Relaxed structures from a DFT study of these cases:
- HfCl4 adsorbed on a full inhibitor layer of butyl(dimethylamino)dimethylsilane (bound by SiMe2(nBu)(NMe2) → SiC8H20N* + ½ H2; 2.0 per nm²) on bare W(110)
- the reaction HfCl4 → HfCl3* + Cl* at a full inhibitor layer of butyl(dimethylamino)dimethylsilane (bound by SiMe2(nBu)(NMe2) → SiC8H20N* + ½ H2; 2.0 per nm²) on bare W(110)
- the reaction [C8H20NSi]* + HfCl4 → Cl* + [C8H20NSi]HfCl3* at a full inhibitor layer of butyl(dimethylamino)dimethylsilane (bound by SiMe2(nBu)(NMe2) → SiC8H20N* + ½ H2; 2.0 per nm²) on bare W(110)
- HfCl4 adsorbed on a full inhibitor layer of butyl(dimethylamino)dimethylsilane (bound by SiMe2(nBu)(NMe2) → SiC8H20N* + ½ H2; 2.0 per nm²), less one molecule per cell, on bare W(110)
- the reaction HfCl4 → HfCl3* + Cl* at a full inhibitor layer of butyl(dimethylamino)dimethylsilane (bound by SiMe2(nBu)(NMe2) → SiC8H20N* + ½ H2; 2.0 per nm²), less one molecule per cell, on bare W(110)
- the reaction HfCl4 → HfCl4* (between the inhibitors) at a full inhibitor layer of butyl(dimethylamino)dimethylsilane (bound by SiMe2(nBu)(NMe2) → SiC8H20N* + ½ H2; 2.0 per nm²), less one molecule per cell, on bare W(110)
- the reaction [C8H20NSi]* + HfCl4 → Cl* + [C8H20NSi]HfCl3* at a full inhibitor layer of butyl(dimethylamino)dimethylsilane (bound by SiMe2(nBu)(NMe2) → SiC8H20N* + ½ H2; 2.0 per nm²), less one molecule per cell, on bare W(110)

They can include metastable forms and reference structures, such as a clean host or a free molecule. Learned potentials proposed many of the starting structures, and made any amorphous part.

A slab (C24Cl4H60HfN3Si3W84), relaxed in r2SCAN+rVV10 with the first 42 atoms held:
179
Lattice="12.9382 0 0 -5.9863 11.47 0 0 0 30" pbc="T T F"
W 3.862 0.273 6
W 11.586 0.819 6
W 6.373 1.365 6
W 1.159 1.912 6
W 8.883 2.458 6
W 3.669 3.004 6
W -1.545 3.55 6
W 6.179 4.096 6
W 0.965 4.643 6
W 8.69 5.189 6
W 3.476 5.735 6
W -1.738 6.281 6
W 5.986 6.827 6
W 0.772 7.374 6
W 8.497 7.92 6
W 3.283 8.466 6
W -1.931 9.012 6
W 5.793 9.558 6
W 0.579 10.104 6
W -4.635 10.651 6
W 3.09 11.197 6
W 0 0 8.235
W 7.724 0.546 8.235
W 2.51 1.092 8.235
W 10.235 1.639 8.235
W 5.021 2.185 8.235
W -0.193 2.731 8.235
W 7.531 3.277 8.235
W 2.317 3.823 8.235
W 10.042 4.37 8.235
W 4.828 4.916 8.235
W -0.386 5.462 8.235
W 7.338 6.008 8.235
W 2.124 6.554 8.235
W -3.09 7.101 8.235
W 4.635 7.647 8.235
W -0.579 8.193 8.235
W 7.145 8.739 8.235
W 1.931 9.285 8.235
W -3.283 9.832 8.235
W 4.441 10.378 8.235
W -0.772 10.924 8.235
W 3.85 0.265 10.467
W 11.588 0.825 10.487
W 6.371 1.359 10.459
W 1.151 1.902 10.478
W 8.88 2.458 10.464
W 3.673 3.02 10.472
W -1.557 3.545 10.476
W 6.181 4.091 10.462
W 0.968 4.651 10.481
W 8.698 5.197 10.464
W 3.48 5.74 10.488
W -1.716 6.288 10.473
W 5.987 6.815 10.476
W 0.774 7.37 10.471
W 8.495 7.928 10.473
W 3.279 8.456 10.475
W -1.936 9.004 10.478
W 5.8 9.563 10.482
W 0.571 10.085 10.478
W -4.64 10.645 10.465
W 3.098 11.212 10.468
W 7.695 0.542 12.622
W 2.537 1.088 12.598
W 5.024 2.155 12.618
W -0.159 2.736 12.649
W 7.528 3.274 12.573
W 2.341 3.831 12.637
W 10.03 4.399 12.622
W -0.357 5.46 12.615
W 7.325 5.989 12.618
W -3.142 7.101 12.629
W 4.647 7.683 12.65
W 7.118 8.745 12.646
W 1.927 9.321 12.595
W 4.435 10.418 12.632
W -0.801 10.906 12.625
W 12.898 0.033 12.719
W 10.179 1.653 12.727
W 4.867 4.859 12.733
W 2.192 6.539 12.708
W -0.576 8.209 12.746
W -3.274 9.833 12.672
C -3.644 8.595 14.507
C -0.006 1.244 14.623
C 3.335 7.125 14.609
H -3.53 7.446 14.598
H 4.444 7.415 14.65
H -0.058 2.391 14.679
H 2.046 3.597 15.017
H 9.529 3.895 15.008
H 8.316 8.701 15.012
H 0.942 1.09 15.148
N 10.125 1.866 15.115
N 5.008 4.815 15.133
H -0.026 6.159 15.064
H 2.919 7.981 15.148
N -0.778 8.125 15.116
H 4.245 10.294 15.144
H 7.101 5.097 15.151
H 8.561 0.432 15.291
H 8.048 2.125 15.328
H 4.277 2.825 15.301
H 6.038 2.984 15.325
H -1.664 3.656 15.299
H -1.782 6.252 15.31
H -1.163 11.288 15.334
H 6.169 6.59 15.383
H 0.6 9.722 15.396
C 10.281 3.277 15.538
H 2.856 0.899 15.562
C 6.207 5.529 15.631
C -0.832 6.716 15.573
H 1.259 8.089 15.575
C 8.821 1.427 15.661
C 5.103 3.438 15.668
Si 3.486 5.618 15.701
Si -2.246 9.04 15.677
H 6.381 9.189 15.705
Si 11.505 0.862 15.76
C 0.403 8.722 15.784
C 2.157 4.306 15.854
H 1.176 4.756 16.008
C 4.8 10.614 16.047
C -1.777 10.803 16.106
C 2.983 0.209 16.409
H -3.93 11.087 16.435
C 5.677 9.451 16.505
H 10.091 3.389 16.613
H 5.03 8.573 16.622
H 2.391 3.701 16.737
H 6.311 5.411 16.717
H -0.667 6.646 16.654
H 8.834 1.42 16.761
H 5.098 3.446 16.767
H 4.019 10.769 16.807
H 0.264 8.757 16.874
H -1.142 10.726 16.998
H -3.068 7.287 17.279
H -0.637 2.591 17.387
C -2.665 8.3 17.365
C 11.933 1.565 17.459
C 3.719 6.146 17.506
H 2.701 8.047 17.493
H 7.292 10.321 17.637
C 3.081 1.007 17.708
H 4.007 1.592 17.698
H 2.257 1.727 17.742
H 4.68 6.641 17.659
H 1.618 6.687 17.68
H 7.435 7.745 17.673
C 6.434 9.664 17.813
H -0.211 0.971 17.916
H -3.417 8.913 17.864
C 2.599 7.074 17.989
H -1.786 8.277 18.019
H 3.739 5.243 18.131
H 11.086 1.553 18.153
C 6.909 8.349 18.417
H 5.794 10.187 18.533
Cl 8.503 4.939 18.58
H 6.063 7.76 18.778
C 3.034 0.147 18.965
Cl -0.656 5.157 18.984
H -2.142 10.885 18.989
H -3.895 11.064 19.027
H 7.586 8.504 19.26
C 2.57 7.293 19.497
H 1.665 9.263 19.464
H 0.503 7.942 19.591
H 3.553 7.649 19.828
H 3.116 0.758 19.866
C 1.49 8.283 19.915
Hf -2.698 5.403 20.036
H 2.409 6.331 19.996
Cl -2.889 7.498 20.977
H 1.456 8.415 20.998
Cl 10.149 3.84 21.721

A slab (C24Cl4H60HfN3Si3W84), relaxed in r2SCAN+rVV10 with the first 42 atoms held:
179
Lattice="12.9382 0 0 -5.9863 11.47 0 0 0 30" pbc="T T F"
W 3.862 0.273 6
W 11.586 0.819 6
W 6.373 1.365 6
W 1.159 1.912 6
W 8.883 2.458 6
W 3.669 3.004 6
W -1.545 3.55 6
W 6.179 4.096 6
W 0.965 4.643 6
W 8.69 5.189 6
W 3.476 5.735 6
W -1.738 6.281 6
W 5.986 6.827 6
W 0.772 7.374 6
W 8.497 7.92 6
W 3.283 8.466 6
W -1.931 9.012 6
W 5.793 9.558 6
W 0.579 10.104 6
W -4.635 10.651 6
W 3.09 11.197 6
W 0 0 8.235
W 7.724 0.546 8.235
W 2.51 1.092 8.235
W 10.235 1.639 8.235
W 5.021 2.185 8.235
W -0.193 2.731 8.235
W 7.531 3.277 8.235
W 2.317 3.823 8.235
W 10.042 4.37 8.235
W 4.828 4.916 8.235
W -0.386 5.462 8.235
W 7.338 6.008 8.235
W 2.124 6.554 8.235
W -3.09 7.101 8.235
W 4.635 7.647 8.235
W -0.579 8.193 8.235
W 7.145 8.739 8.235
W 1.931 9.285 8.235
W -3.283 9.832 8.235
W 4.441 10.378 8.235
W -0.772 10.924 8.235
W 3.852 0.269 10.468
W 11.59 0.825 10.486
W 6.374 1.362 10.461
W 1.154 1.904 10.475
W 8.881 2.455 10.466
W 3.675 3.023 10.472
W -1.559 3.541 10.474
W 6.181 4.092 10.464
W 0.968 4.653 10.476
W 8.696 5.191 10.466
W 3.479 5.742 10.488
W -1.714 6.285 10.461
W 5.985 6.816 10.48
W 0.773 7.373 10.473
W 8.491 7.925 10.465
W 3.276 8.456 10.478
W -1.936 9.002 10.478
W 5.794 9.562 10.475
W 0.573 10.086 10.481
W -4.642 10.641 10.469
W 3.099 11.213 10.472
W 7.702 0.544 12.625
W 2.537 1.099 12.608
W 5.022 2.164 12.624
W -0.149 2.742 12.639
W 7.529 3.266 12.59
W 2.347 3.848 12.63
W 10.029 4.388 12.621
W -0.361 5.469 12.604
W 7.315 5.963 12.613
W -3.134 7.082 12.607
W 4.644 7.69 12.65
W 1.918 9.323 12.6
W 4.456 10.417 12.627
W -0.804 10.916 12.62
W 12.912 0.033 12.708
W 10.195 1.647 12.745
W 4.854 4.872 12.749
W 2.172 6.54 12.709
W 7.142 8.743 12.661
W -3.277 9.841 12.653
W -0.612 8.227 12.762
C -3.857 8.525 14.368
H -3.715 7.365 14.477
C 0.128 1.254 14.596
C 3.238 7.203 14.6
H 0.05 2.399 14.658
H 4.321 7.588 14.661
H 8.065 8.602 14.836
H 1.093 1.126 15.112
N 10.231 1.833 15.138
H 2.164 3.611 15.137
H 9.587 3.849 15.093
N 4.996 4.939 15.139
H 2.747 8.026 15.133
H 4.89 10.048 15.068
H 7.084 5.26 15.151
N -0.929 8.289 15.166
H -1.593 3.646 15.298
H -1.503 6.248 15.349
H 0.24 6.553 15.3
H 6.118 6.745 15.295
H 8.712 0.359 15.361
H 8.152 2.036 15.418
H 4.356 2.92 15.365
H 6.104 3.171 15.422
H 0.063 10.156 15.443
H 1.1 8.738 15.503
C 10.374 3.241 15.578
C 6.178 5.701 15.604
H -1.783 11.293 15.607
Si 11.643 0.85 15.742
C 8.954 1.359 15.727
C 5.14 3.587 15.727
Si 3.462 5.721 15.717
C -0.714 6.92 15.694
Si -2.57 8.951 15.669
C 0.124 9.128 15.793
C 2.174 4.372 15.931
H 1.163 4.778 15.984
C 5.094 10.553 16.026
H -3.449 11.177 16.038
C -2.467 10.734 16.253
H 5.963 0.86 16.438
H 6.153 8.7 16.414
H 4.134 10.577 16.557
H 10.235 3.327 16.662
H 6.282 5.641 16.694
H 9.003 1.353 16.826
H 5.109 3.637 16.825
H -0.675 6.919 16.789
C 6.086 9.706 16.847
H 7.107 10.112 16.792
H 2.379 3.847 16.872
H -3.25 6.887 16.902
H 0.052 9.093 16.89
C -3.089 7.934 17.175
C 12.117 1.52 17.44
H -0.416 2.531 17.372
H 2.467 8.108 17.446
C 5.919 0.926 17.53
C 3.715 6.352 17.486
H -4.037 8.329 17.549
H 3.867 1.606 17.628
H 4.601 6.99 17.567
H 1.56 6.631 17.657
C -2.125 10.923 17.742
H 6.379 1.874 17.818
H 6.54 0.121 17.936
H -0.037 0.888 17.868
C 2.485 7.139 17.96
H -2.367 7.978 17.995
C 4.491 0.811 18.054
H -1.431 10.15 18.092
H 11.287 1.533 18.153
H 3.886 5.497 18.155
H 4.659 9.148 18.336
C 5.664 9.586 18.309
H -3.034 10.788 18.337
Cl 8.247 4.544 18.424
H 6.744 7.75 18.725
H 5.566 10.586 18.745
Cl -0.933 5.078 18.86
H 4.494 0.963 19.138
C 6.615 8.75 19.15
H 7.604 9.213 19.207
H 1.369 9.275 19.396
C 2.42 7.38 19.464
H 0.306 7.871 19.497
H 3.365 7.819 19.804
C 1.256 8.285 19.849
Hf 9.938 5.132 19.891
H 2.33 6.415 19.976
H 6.252 8.63 20.173
Cl -3.366 7.19 20.864
H 1.179 8.419 20.929
Cl 9.953 3.54 21.551

A slab (C24H60N3Si3W84), relaxed in r2SCAN+rVV10 with the first 42 atoms held:
174
Lattice="12.9382 0 0 -5.9863 11.47 0 0 0 30" pbc="T T F"
W 3.862 0.273 6
W 11.586 0.819 6
W 6.373 1.365 6
W 1.159 1.912 6
W 8.883 2.458 6
W 3.669 3.004 6
W -1.545 3.55 6
W 6.179 4.096 6
W 0.965 4.643 6
W 8.69 5.189 6
W 3.476 5.735 6
W -1.738 6.281 6
W 5.986 6.827 6
W 0.772 7.374 6
W 8.497 7.92 6
W 3.283 8.466 6
W -1.931 9.012 6
W 5.793 9.558 6
W 0.579 10.104 6
W -4.635 10.651 6
W 3.09 11.197 6
W 0 0 8.235
W 7.724 0.546 8.235
W 2.51 1.092 8.235
W 10.235 1.639 8.235
W 5.021 2.185 8.235
W -0.193 2.731 8.235
W 7.531 3.277 8.235
W 2.317 3.823 8.235
W 10.042 4.37 8.235
W 4.828 4.916 8.235
W -0.386 5.462 8.235
W 7.338 6.008 8.235
W 2.124 6.554 8.235
W -3.09 7.101 8.235
W 4.635 7.647 8.235
W -0.579 8.193 8.235
W 7.145 8.739 8.235
W 1.931 9.285 8.235
W -3.283 9.832 8.235
W 4.441 10.378 8.235
W -0.772 10.924 8.235
W 3.852 0.27 10.468
W 11.591 0.826 10.486
W 6.373 1.361 10.462
W 1.154 1.904 10.475
W 8.881 2.454 10.465
W 3.676 3.024 10.472
W -1.559 3.541 10.474
W 6.181 4.091 10.463
W 0.968 4.653 10.478
W 8.696 5.191 10.464
W 3.479 5.743 10.487
W -1.714 6.286 10.464
W 5.986 6.817 10.477
W 0.773 7.373 10.476
W 8.492 7.926 10.465
W 3.276 8.455 10.476
W -1.935 9.002 10.481
W 5.795 9.563 10.474
W 0.572 10.085 10.484
W -4.642 10.641 10.469
W 3.098 11.212 10.472
W 7.701 0.542 12.627
W 2.539 1.102 12.605
W 5.023 2.165 12.626
W -0.15 2.742 12.642
W 7.527 3.265 12.587
W 2.348 3.849 12.63
W 10.029 4.385 12.618
W -0.359 5.465 12.606
W 7.316 5.965 12.61
W -3.137 7.082 12.605
W 4.646 7.693 12.645
W 1.918 9.322 12.606
W -3.275 9.844 12.65
W 4.456 10.416 12.621
W -0.803 10.913 12.626
W 12.911 0.035 12.711
W 10.197 1.644 12.742
W 4.854 4.877 12.747
W 2.172 6.542 12.712
W 7.144 8.745 12.663
W -0.61 8.224 12.773
C -3.873 8.534 14.36
H -3.722 7.378 14.479
C 0.121 1.262 14.601
C 3.249 7.231 14.591
H 4.334 7.615 14.65
H 0.05 2.409 14.658
H 8.045 8.609 14.823
H 1.089 1.132 15.111
N 10.208 1.805 15.141
H 9.498 3.795 15.068
N 5.01 4.959 15.145
H 7.098 5.274 15.111
H 2.763 8.066 15.114
H 4.997 10.037 15.135
H 2.175 3.657 15.183
N -0.978 8.23 15.193
H 8.751 0.266 15.336
H -1.685 3.653 15.325
H -1.691 6.232 15.346
H 0.066 6.418 15.318
H 6.142 6.756 15.332
H 8.119 1.918 15.387
H 4.343 2.948 15.359
H 6.095 3.177 15.418
H 0.15 10.014 15.483
C 10.288 3.217 15.582
C 6.206 5.702 15.603
H 1.058 8.511 15.613
H -1.643 11.26 15.565
C 8.945 1.275 15.707
C 5.136 3.604 15.725
Si 3.487 5.763 15.722
C -0.864 6.844 15.71
Si -2.59 8.978 15.665
Si 11.648 0.872 15.763
C 0.111 8.991 15.852
H -3.328 11.282 15.923
C 2.195 4.425 15.968
H 1.188 4.841 16.018
C 5.16 10.564 16.087
C -2.395 10.771 16.194
H 6.022 0.874 16.416
H 6.271 8.758 16.543
H 4.191 10.556 16.6
H 10.116 3.303 16.664
H 6.339 5.604 16.69
H 8.977 1.266 16.807
H 5.104 3.648 16.823
H -0.839 6.826 16.808
H 2.399 3.912 16.916
H -0.008 8.982 16.946
C 6.174 9.777 16.94
H 7.183 10.209 16.873
H -3.4 7.002 16.977
C -3.178 8.048 17.196
H -0.463 2.628 17.348
C -0.83 1.604 17.441
H 2.567 8.208 17.438
C 5.961 0.946 17.506
C 3.773 6.423 17.476
H 4.672 7.046 17.535
H -4.109 8.515 17.529
H 3.92 1.659 17.562
H 1.626 6.752 17.649
C -2.104 10.978 17.69
H 6.432 1.887 17.798
H 6.562 0.132 17.925
H -0.018 1.011 17.873
C 4.523 0.858 18.007
C 2.564 7.239 17.951
H -2.482 8.078 18.038
H -1.437 10.197 18.073
H 11.284 1.601 18.16
H 3.937 5.577 18.158
H -3.037 10.87 18.253
H 4.75 9.24 18.438
C 5.747 9.693 18.403
H 5.629 10.704 18.807
H 6.837 7.884 18.892
H 4.507 1.018 19.09
C 6.702 8.897 19.279
H 7.688 9.367 19.321
H 1.368 9.323 19.363
C 2.505 7.481 19.455
H 0.376 7.876 19.53
H 3.436 7.954 19.785
C 1.313 8.344 19.846
H 2.456 6.516 19.971
H 6.332 8.816 20.303
H 1.257 8.505 20.924

A slab (C24H60N3Si3W84), relaxed in r2SCAN+rVV10 with the first 42 atoms held:
174
Lattice="12.9382 0 0 -5.9863 11.47 0 0 0 30" pbc="T T F"
W 3.862 0.273 6
W 11.586 0.819 6
W 6.373 1.365 6
W 1.159 1.912 6
W 8.883 2.458 6
W 3.669 3.004 6
W -1.545 3.55 6
W 6.179 4.096 6
W 0.965 4.643 6
W 8.69 5.189 6
W 3.476 5.735 6
W -1.738 6.281 6
W 5.986 6.827 6
W 0.772 7.374 6
W 8.497 7.92 6
W 3.283 8.466 6
W -1.931 9.012 6
W 5.793 9.558 6
W 0.579 10.104 6
W -4.635 10.651 6
W 3.09 11.197 6
W 0 0 8.235
W 7.724 0.546 8.235
W 2.51 1.092 8.235
W 10.235 1.639 8.235
W 5.021 2.185 8.235
W -0.193 2.731 8.235
W 7.531 3.277 8.235
W 2.317 3.823 8.235
W 10.042 4.37 8.235
W 4.828 4.916 8.235
W -0.386 5.462 8.235
W 7.338 6.008 8.235
W 2.124 6.554 8.235
W -3.09 7.101 8.235
W 4.635 7.647 8.235
W -0.579 8.193 8.235
W 7.145 8.739 8.235
W 1.931 9.285 8.235
W -3.283 9.832 8.235
W 4.441 10.378 8.235
W -0.772 10.924 8.235
W 3.853 0.268 10.466
W 11.589 0.826 10.487
W 6.373 1.358 10.46
W 1.152 1.903 10.475
W 8.88 2.456 10.464
W 3.675 3.022 10.47
W -1.559 3.543 10.473
W 6.18 4.091 10.463
W 0.968 4.652 10.478
W 8.696 5.194 10.463
W 3.481 5.743 10.489
W -1.717 6.288 10.466
W 5.988 6.815 10.477
W 0.775 7.37 10.478
W 8.493 7.928 10.47
W 3.278 8.455 10.476
W -1.933 9.004 10.479
W 5.798 9.563 10.48
W 0.571 10.082 10.486
W -4.641 10.643 10.467
W 3.098 11.211 10.472
W 7.699 0.54 12.625
W 2.54 1.098 12.6
W 5.026 2.159 12.619
W -0.154 2.742 12.647
W 7.524 3.27 12.578
W 2.343 3.839 12.626
W 10.025 4.394 12.614
W -0.359 5.459 12.607
W 7.317 5.978 12.614
W -3.145 7.094 12.611
W 4.651 7.688 12.646
W 1.923 9.318 12.607
W 4.447 10.419 12.629
W -0.799 10.899 12.631
W 12.906 0.042 12.715
W 10.18 1.651 12.731
W 4.854 4.866 12.745
W 2.184 6.538 12.717
W 7.132 8.748 12.658
W -3.272 9.844 12.656
W -0.593 8.201 12.766
C -3.769 8.593 14.43
H -3.648 7.443 14.537
C 0.015 1.28 14.61
C 3.302 7.221 14.599
H 4.404 7.557 14.647
H -0.063 2.426 14.667
H 8.178 8.692 14.927
H 9.471 3.847 15.044
H 0.966 1.151 15.135
N 10.126 1.839 15.13
N 4.995 4.889 15.143
H 7.094 5.111 15.125
H -0.263 6.048 15.146
H 2.852 8.074 15.121
H 4.798 10.074 15.053
H 2.061 3.712 15.205
N -0.926 8.047 15.16
H 8.632 0.337 15.298
H 8.036 2.002 15.349
H -1.719 3.658 15.329
H -2.015 6.218 15.3
H 6.206 6.633 15.336
H 4.215 2.923 15.359
H 5.977 3.035 15.357
H -1.155 11.199 15.37
H 2.909 0.911 15.486
H 0.536 9.56 15.489
C 10.238 3.248 15.57
C 6.221 5.577 15.611
C -1.063 6.644 15.614
Si -2.387 9.02 15.645
Si 11.536 0.873 15.747
C 8.844 1.34 15.677
C 5.059 3.519 15.705
Si 3.503 5.746 15.728
H 1.09 7.889 15.682
C 0.266 8.573 15.867
C 2.154 4.474 15.99
C 5.004 10.569 16.017
H 1.178 4.954 16.072
C -1.84 10.753 16.105
C 2.972 0.239 16.354
H 6.067 8.714 16.379
H -3.974 11.174 16.376
H 10.053 3.341 16.649
H 4.047 10.573 16.552
H 6.339 5.48 16.699
H -0.96 6.572 16.705
H 7.029 10.123 16.741
H 8.862 1.323 16.777
H 5.068 3.55 16.804
C 6.01 9.719 16.817
H 2.355 3.957 16.934
H 0.094 8.616 16.953
H -1.259 10.626 17.029
H -3.413 7.316 17.193
C -2.986 8.316 17.291
H -0.558 2.566 17.385
C 11.991 1.547 17.451
C 3.846 6.353 17.489
H 4.721 7.01 17.52
C 3.088 1.058 17.637
H 2.343 1.86 17.614
H 2.541 8.065 17.61
H 4.07 1.543 17.664
H -3.776 8.968 17.672
H -0.149 0.928 17.873
H 1.714 6.551 17.887
H 4.094 5.484 18.114
C 2.648 7.089 18.098
H -2.203 8.283 18.055
H 11.162 1.541 18.164
H 4.607 9.177 18.331
C 5.617 9.598 18.287
H 6.699 7.753 18.659
H 5.543 10.597 18.73
C 2.885 0.231 18.899
H -4.103 11.259 18.912
H -2.383 10.881 18.968
C 6.569 8.742 19.108
H 7.558 9.201 19.175
C 2.745 7.298 19.606
H 1.561 9.112 19.693
H 2.989 0.84 19.799
H 3.694 7.79 19.844
H 0.627 7.635 19.928
H 2.777 6.321 20.099
C 1.583 8.119 20.149
H 6.203 8.601 20.127
H 1.646 8.25 21.231

A slab (C24H60N3Si3W84), relaxed in r2SCAN+rVV10 with the first 42 atoms held:
174
Lattice="12.9382 0 0 -5.9863 11.47 0 0 0 30" pbc="T T F"
W 3.862 0.273 6
W 11.586 0.819 6
W 6.373 1.365 6
W 1.159 1.912 6
W 8.883 2.458 6
W 3.669 3.004 6
W -1.545 3.55 6
W 6.179 4.096 6
W 0.965 4.643 6
W 8.69 5.189 6
W 3.476 5.735 6
W -1.738 6.281 6
W 5.986 6.827 6
W 0.772 7.374 6
W 8.497 7.92 6
W 3.283 8.466 6
W -1.931 9.012 6
W 5.793 9.558 6
W 0.579 10.104 6
W -4.635 10.651 6
W 3.09 11.197 6
W 0 0 8.235
W 7.724 0.546 8.235
W 2.51 1.092 8.235
W 10.235 1.639 8.235
W 5.021 2.185 8.235
W -0.193 2.731 8.235
W 7.531 3.277 8.235
W 2.317 3.823 8.235
W 10.042 4.37 8.235
W 4.828 4.916 8.235
W -0.386 5.462 8.235
W 7.338 6.008 8.235
W 2.124 6.554 8.235
W -3.09 7.101 8.235
W 4.635 7.647 8.235
W -0.579 8.193 8.235
W 7.145 8.739 8.235
W 1.931 9.285 8.235
W -3.283 9.832 8.235
W 4.441 10.378 8.235
W -0.772 10.924 8.235
W 3.849 0.264 10.465
W 11.587 0.826 10.487
W 6.371 1.36 10.457
W 1.15 1.903 10.476
W 8.881 2.46 10.464
W 3.674 3.018 10.47
W -1.557 3.546 10.475
W 6.182 4.092 10.46
W 0.968 4.651 10.481
W 8.701 5.199 10.465
W 3.48 5.739 10.488
W -1.716 6.289 10.476
W 5.986 6.815 10.475
W 0.773 7.369 10.471
W 8.496 7.929 10.475
W 3.278 8.456 10.476
W -1.936 9.003 10.479
W 5.799 9.562 10.485
W 0.571 10.085 10.476
W -4.64 10.645 10.464
W 3.098 11.212 10.468
W 7.696 0.544 12.62
W 2.536 1.086 12.594
W 5.026 2.152 12.616
W -0.163 2.736 12.646
W 7.532 3.276 12.57
W 2.343 3.828 12.639
W 10.033 4.403 12.623
W -0.355 5.46 12.615
W 7.33 5.996 12.617
W -3.137 7.105 12.643
W 7.111 8.745 12.64
W 1.928 9.321 12.593
W 4.431 10.414 12.634
W -0.802 10.908 12.619
W 12.896 0.034 12.714
W 10.178 1.651 12.728
W 4.875 4.856 12.723
W 2.191 6.535 12.71
W 4.642 7.678 12.658
W -0.571 8.209 12.748
W -3.273 9.829 12.678
C -3.593 8.596 14.533
C -0.005 1.259 14.619
C 3.331 7.07 14.62
H -3.46 7.452 14.626
H -0.085 2.405 14.672
H 4.446 7.339 14.652
H 2.141 3.451 14.944
H 9.505 3.873 15.024
H 8.363 8.692 15.029
H 0.945 1.123 15.143
N 10.122 1.852 15.13
N 5.021 4.768 15.123
N -0.715 8.211 15.147
H 4.284 10.284 15.125
H 4.327 2.76 15.233
H 7.106 5.084 15.178
H 0.182 6.313 15.199
H 2.937 7.909 15.2
H 8.59 0.385 15.305
H 8.038 2.064 15.329
H 6.084 2.956 15.289
H -1.693 3.654 15.33
H -1.209 11.349 15.344
H -1.581 6.28 15.373
H 6.15 6.558 15.415
H 0.537 9.917 15.354
H 1.346 8.356 15.482
H 2.801 0.917 15.592
C 10.256 3.262 15.561
C 5.135 3.384 15.626
C 8.825 1.387 15.671
Si 3.476 5.533 15.668
C 6.199 5.494 15.651
C -0.677 6.82 15.66
C 0.447 8.906 15.747
Si -2.216 9.07 15.711
H 6.471 9.242 15.684
Si 11.515 0.861 15.759
C 2.175 4.189 15.767
H 1.17 4.602 15.855
C 4.834 10.602 16.033
C -1.799 10.851 16.127
C 2.943 0.228 16.435
H 5.109 8.546 16.52
C 5.732 9.447 16.469
H -3.956 11.085 16.462
H 10.058 3.366 16.637
H 5.111 3.363 16.725
H 2.383 3.603 16.67
H 6.285 5.365 16.738
H 8.833 1.384 16.772
H -0.559 6.801 16.75
H 0.367 8.931 16.844
H 4.052 10.732 16.795
H -1.152 10.798 17.012
H -0.632 2.581 17.405
H -2.991 7.314 17.351
H 1.965 7.356 17.446
C -2.633 8.344 17.401
C 11.947 1.55 17.464
C 3.677 6.041 17.48
H 4.441 6.819 17.56
H 7.483 7.732 17.639
C 3.026 1.027 17.735
H 3.933 1.641 17.718
H 7.283 10.3 17.7
H 2.18 1.722 17.775
C 6.432 9.621 17.813
H -0.189 0.955 17.907
H -3.421 8.944 17.859
H 4.041 5.19 18.072
H 1.614 5.767 18.086
C 2.37 6.562 18.083
H -1.775 8.374 18.081
H 11.105 1.521 18.162
C 6.908 8.29 18.382
H 5.753 10.104 18.527
H 6.059 7.668 18.676
C 3.014 0.168 18.993
H -2.139 10.933 19.012
H -3.895 11.055 19.06
H 7.542 8.423 19.261
H 0.851 8.499 19.42
C 2.514 7.111 19.499
H 3.282 7.893 19.501
H 3.082 0.783 19.892
H 0.423 6.904 20.038
C 1.204 7.669 20.039
H 2.885 6.318 20.157
H 1.309 8.039 21.06
